Relaxed crystal structures

Hf2S (P63/mmc), relaxed in HSE06+D3:
{"group": "P6_3/mmc", "cell": {"a": 3.327, "c": 11.658}, "sites": [["S", "2b", 0, 0, 0.25], ["Hf", "4f", "1/3", "2/3", 0.6012]]}

Tl2Te (P63/mmc), relaxed in HSE06+D3:
{"group": "P6_3/mmc", "cell": {"a": 4.342, "c": 12.803}, "sites": [["Te", "2c", "1/3", "2/3", 0.25], ["Tl", "4f", "1/3", "2/3", 0.6002]]}

HgAs2 (P63/mmc), relaxed in HSE06+D3:
{"group": "P6_3/mmc", "cell": {"a": 3.517, "c": 14.133}, "sites": [["Hg", "2c", "1/3", "2/3", 0.25], ["As", "4f", "1/3", "2/3", 0.5488]]}

TiSe2 (P63/mmc), relaxed in HSE06+D3:
{"group": "P6_3/mmc", "cell": {"a": 3.428, "c": 12.261}, "sites": [["Ti", "2c", "1/3", "2/3", 0.25], ["Se", "4f", "1/3", "2/3", 0.6205]]}
